Relaxed point defects in HfTeLiS3Cu3 (R3m)

Each is one defect in a periodic cell, named by the atoms that it adds and removes. Nearby atoms may have rearranged, and its site needn't be the most stable one. Unless it was free, the lattice is the bulk crystal's, which may come from another functional.

Ni in place of one Cu atom (Cu17Hf6Li6NiS18Te6, charge +1, atomic moments summing to 1.8 μB), loosely relaxed in r2SCAN:
54
Lattice="0 9.3731 3.2479 8.1174 -4.6866 3.2479 4.0587 7.0298 -9.7437" pbc="T T T"
Li 8.112 4.658 -7.5
Li 4.045 11.719 -7.45
Te 4.103 7.035 -7.09
Hf 8.075 9.391 -6.48
Cu 6.149 3.544 -4.968
Cu 4.072 14.004 -4.952
Cu 10.113 3.537 -4.941
Cu 8.145 6.981 -4.931
Cu 6.028 10.57 -4.948
Li 4.079 7.039 -4.268
S 8.134 2.453 -4.107
S 6.203 5.805 -4.127
S 10.047 5.791 -4.106
S 4.054 9.489 -4.11
S 5.987 12.82 -4.119
Te 4.07 2.35 -3.843
Te 8.111 9.375 -3.792
Hf 8.116 4.68 -3.276
Hf 4.058 11.716 -3.279
Cu 8.171 2.3 -1.709
Cu 2.027 5.928 -1.69
Cu 6.029 5.894 -1.724
Cu 10.191 5.891 -1.703
Cu 4.07 9.321 -1.71
Li 4.034 2.362 -1.082
Li 8.122 9.367 -0.993
S 1.91 1.139 -0.883
S 6.209 1.106 -0.878
S 10.06 1.116 -0.86
S 4.012 4.814 -0.882
S 5.984 8.14 -0.86
S 2.133 8.165 -0.859
S 10.253 8.153 -0.864
Te 8.103 4.692 -0.587
Hf 8.151 -0.016 -0.045
Hf 4.054 7.036 -0.031
Ni 5.939 1.228 1.435
Cu 8.066 -2.392 1.546
Cu 2.109 1.219 1.5
Cu 4.036 4.6 1.5
Cu 1.978 8.229 1.532
Cu 6.153 8.169 1.544
Cu 10.11 8.233 1.532
Li 8.119 4.681 2.222
S 4.097 0.138 2.396
S 5.974 3.391 2.379
S 2.118 3.464 2.375
S 8.131 7.136 2.389
Te 8.033 0.041 2.631
Te 4.067 6.997 2.659
Cu 6.147 3.504 4.799
S 8.129 2.459 5.634
S 6.187 5.776 5.633
Hf 8.124 4.683 6.469

Ni in place of one Cu atom (Cu17Hf6Li6NiS18Te6, charge +3, atomic moments summing to 1.8 μB), loosely relaxed in r2SCAN:
54
Lattice="0 9.3731 3.2479 8.1174 -4.6866 3.2479 4.0587 7.0298 -9.7437" pbc="T T T"
Li 8.117 4.672 -7.517
Li 4.046 11.722 -7.474
Te 4.089 7.037 -7.094
Hf 8.085 9.373 -6.477
Cu 6.164 3.563 -4.983
Cu 4.074 13.998 -4.967
Cu 10.119 3.529 -4.931
Cu 8.144 6.969 -4.941
Cu 6.033 10.563 -4.925
Li 4.078 7.044 -4.27
S 8.144 2.466 -4.105
S 6.206 5.795 -4.11
S 10.051 5.775 -4.11
S 4.058 9.506 -4.109
S 5.991 12.811 -4.123
Te 4.06 2.354 -3.846
Te 8.09 9.37 -3.814
Hf 8.112 4.677 -3.266
Hf 4.054 11.719 -3.273
Cu 8.162 2.287 -1.706
Cu 2.029 5.942 -1.708
Cu 6.03 5.88 -1.71
Cu 10.195 5.911 -1.717
Cu 4.069 9.311 -1.71
Li 4.034 2.369 -1.075
Li 8.114 9.373 -0.997
S 1.909 1.131 -0.884
S 10.06 1.11 -0.869
S 4.019 4.826 -0.879
S 5.98 8.119 -0.861
S 10.257 8.155 -0.857
S 6.205 1.102 -0.849
S 2.138 8.167 -0.844
Te 8.088 4.69 -0.587
Hf 8.141 -0.013 -0.045
Hf 4.05 7.025 -0.022
Cu 8.054 -2.393 1.535
Cu 2.112 1.245 1.488
Ni 5.948 1.223 1.45
Cu 4.029 4.585 1.5
Cu 6.166 8.183 1.536
Cu 10.122 8.233 1.542
Cu 1.998 8.231 1.551
Li 8.115 4.68 2.224
S 4.115 0.156 2.391
S 5.974 3.369 2.375
S 2.122 3.453 2.393
S 8.142 7.142 2.38
Te 7.978 0.065 2.639
Te 4.058 6.995 2.659
Cu 6.156 3.506 4.787
S 8.147 2.467 5.63
S 6.18 5.768 5.638
Hf 8.122 4.684 6.465

Ni in place of one Cu atom (Cu17Hf6Li6NiS18Te6, charge -1), loosely relaxed in r2SCAN:
54
Lattice="0 9.3731 3.2479 8.1174 -4.6866 3.2479 4.0587 7.0298 -9.7437" pbc="T T T"
Li 4.119 11.696 -7.579
Li 8.131 4.7 -7.527
Te 4.074 7.024 -7.095
Cu 6.143 3.536 -4.957
Cu 10.113 3.54 -4.967
Cu 8.136 6.948 -5.021
Cu 6.076 10.561 -4.975
Cu 4.079 13.997 -4.968
Li 4.045 7.018 -4.262
S 8.131 2.46 -4.121
S 6.204 5.803 -4.133
S 10.066 5.791 -4.119
S 4.08 9.488 -4.113
S 6.002 12.819 -4.118
Te 8.164 9.353 -3.877
Te 4.072 2.347 -3.819
Hf 8.132 4.69 -3.29
Hf 4.076 11.712 -3.268
Cu 8.088 2.285 -1.721
Cu 2.056 5.87 -1.676
Cu 6.041 5.89 -1.73
Cu 10.214 5.889 -1.718
Cu 4.064 9.329 -1.704
Li 8.131 9.366 -1.053
S 1.936 1.123 -0.869
S 10.037 1.125 -0.852
S 4.067 4.807 -0.874
S 5.991 8.146 -0.882
S 10.269 8.145 -0.858
S 2.142 8.155 -0.86
S 6.171 1.143 -0.845
Te 8.127 4.699 -0.609
Li 4.104 2.331 -0.513
Hf 8.084 0.032 -0.012
Hf 4.069 7.031 -0.038
Cu 2.125 1.148 1.54
Ni 5.95 1.262 1.471
Cu 4.135 4.631 1.538
Cu 2.008 8.246 1.537
Cu 6.14 8.281 1.521
Cu 8.136 -2.351 1.572
Cu 10.114 8.236 1.565
Li 8.115 4.715 2.228
S 4.131 0.091 2.312
S 6.053 3.429 2.31
S 2.184 3.442 2.365
S 0.031 7.15 2.382
S 8.123 7.166 2.397
Te 4.087 7.033 2.644
Te 8.024 0.07 2.656
Hf 4.14 2.307 3.164
Hf 0.016 9.379 3.211
Cu 6.179 3.558 4.727
S 6.208 5.807 5.624

Ni in place of one Cu atom (Cu17Hf6Li6NiS18Te6, atomic moments summing to 1 μB), loosely relaxed in r2SCAN:
54
Lattice="0 9.3731 3.2479 8.1174 -4.6866 3.2479 4.0587 7.0298 -9.7437" pbc="T T T"
Li 8.139 4.676 -7.515
Li 4.076 11.719 -7.537
Te 4.096 7.037 -7.097
Cu 6.156 3.546 -4.956
Cu 10.121 3.543 -4.954
Cu 8.16 6.975 -4.964
Cu 6.047 10.573 -4.954
Cu 4.082 14.003 -4.959
Li 4.077 7.031 -4.269
S 8.145 2.466 -4.107
S 6.22 5.808 -4.117
S 10.068 5.798 -4.113
S 4.071 9.495 -4.102
S 6.005 12.829 -4.113
Te 4.078 2.347 -3.831
Te 8.13 9.376 -3.842
Hf 8.13 4.689 -3.28
Hf 4.07 11.717 -3.267
Cu 8.155 2.287 -1.709
Cu 2.063 5.889 -1.699
Cu 6.047 5.895 -1.719
Cu 10.211 5.894 -1.709
Cu 4.072 9.324 -1.701
Li 8.139 9.375 -1.015
S 1.943 1.115 -0.873
S 10.063 1.115 -0.861
Li 4.085 2.348 -0.921
S 4.059 4.815 -0.868
S 2.143 8.148 -0.863
S 5.998 8.148 -0.865
S 10.274 8.15 -0.861
S 6.219 1.135 -0.849
Te 8.121 4.69 -0.6
Hf 8.121 -0.003 -0.03
Hf 4.062 7.031 -0.03
Cu 8.124 -2.388 1.543
Cu 2.128 1.192 1.515
Ni 5.99 1.247 1.481
Cu 4.069 4.625 1.529
Cu 1.993 8.234 1.532
Cu 6.154 8.223 1.533
Cu 10.121 8.232 1.542
Li 8.126 4.686 2.22
S 5.992 3.439 2.349
S 4.139 0.123 2.374
S 2.137 3.456 2.379
S 8.132 7.143 2.381
Te 8.032 0.032 2.64
Te 4.069 7.035 2.653
Hf 4.073 2.343 3.22
Hf 0.016 9.37 3.214
Cu 6.158 3.537 4.775
S 8.134 2.463 5.629
S 6.215 5.794 5.628

Ni in place of one Cu atom (Cu17Hf6Li6NiS18Te6, charge +2, atomic moments summing to 2.6 μB), loosely relaxed in r2SCAN:
54
Lattice="0 9.3731 3.2479 8.1174 -4.6866 3.2479 4.0587 7.0298 -9.7437" pbc="T T T"
Li 8.117 4.663 -7.512
Li 4.047 11.721 -7.462
Te 4.093 7.041 -7.094
Hf 8.09 9.378 -6.48
Cu 6.158 3.554 -4.976
Cu 4.074 14.005 -4.958
Cu 10.116 3.536 -4.938
Cu 8.145 6.975 -4.936
Cu 6.028 10.569 -4.94
Li 4.081 7.043 -4.273
S 8.142 2.463 -4.107
S 6.205 5.798 -4.112
S 10.049 5.784 -4.108
S 4.056 9.501 -4.109
S 5.987 12.815 -4.121
Te 4.061 2.353 -3.848
Te 8.095 9.378 -3.818
Hf 8.115 4.677 -3.271
Hf 4.053 11.717 -3.277
Cu 8.164 2.29 -1.708
Cu 2.026 5.93 -1.697
Cu 6.029 5.885 -1.715
Cu 10.192 5.9 -1.711
Cu 4.07 9.315 -1.709
Li 4.037 2.363 -1.078
Li 8.121 9.371 -1
S 1.911 1.134 -0.88
S 10.062 1.115 -0.868
S 4.017 4.818 -0.877
S 5.985 8.128 -0.862
S 10.258 8.153 -0.858
S 6.208 1.104 -0.85
S 2.137 8.163 -0.849
Te 8.092 4.688 -0.591
Hf 8.134 -0.009 -0.046
Hf 4.051 7.028 -0.023
Ni 5.943 1.223 1.449
Cu 8.062 -2.389 1.542
Cu 2.115 1.227 1.498
Cu 4.039 4.591 1.503
Cu 1.988 8.231 1.542
Cu 6.159 8.177 1.541
Cu 10.114 8.235 1.536
Li 8.118 4.677 2.219
S 4.111 0.148 2.393
S 5.974 3.375 2.373
S 2.123 3.458 2.385
S 8.136 7.137 2.382
Te 7.983 0.064 2.638
Te 4.058 6.994 2.658
Cu 6.154 3.504 4.791
S 8.139 2.464 5.634
S 6.189 5.774 5.639
Hf 8.123 4.683 6.466
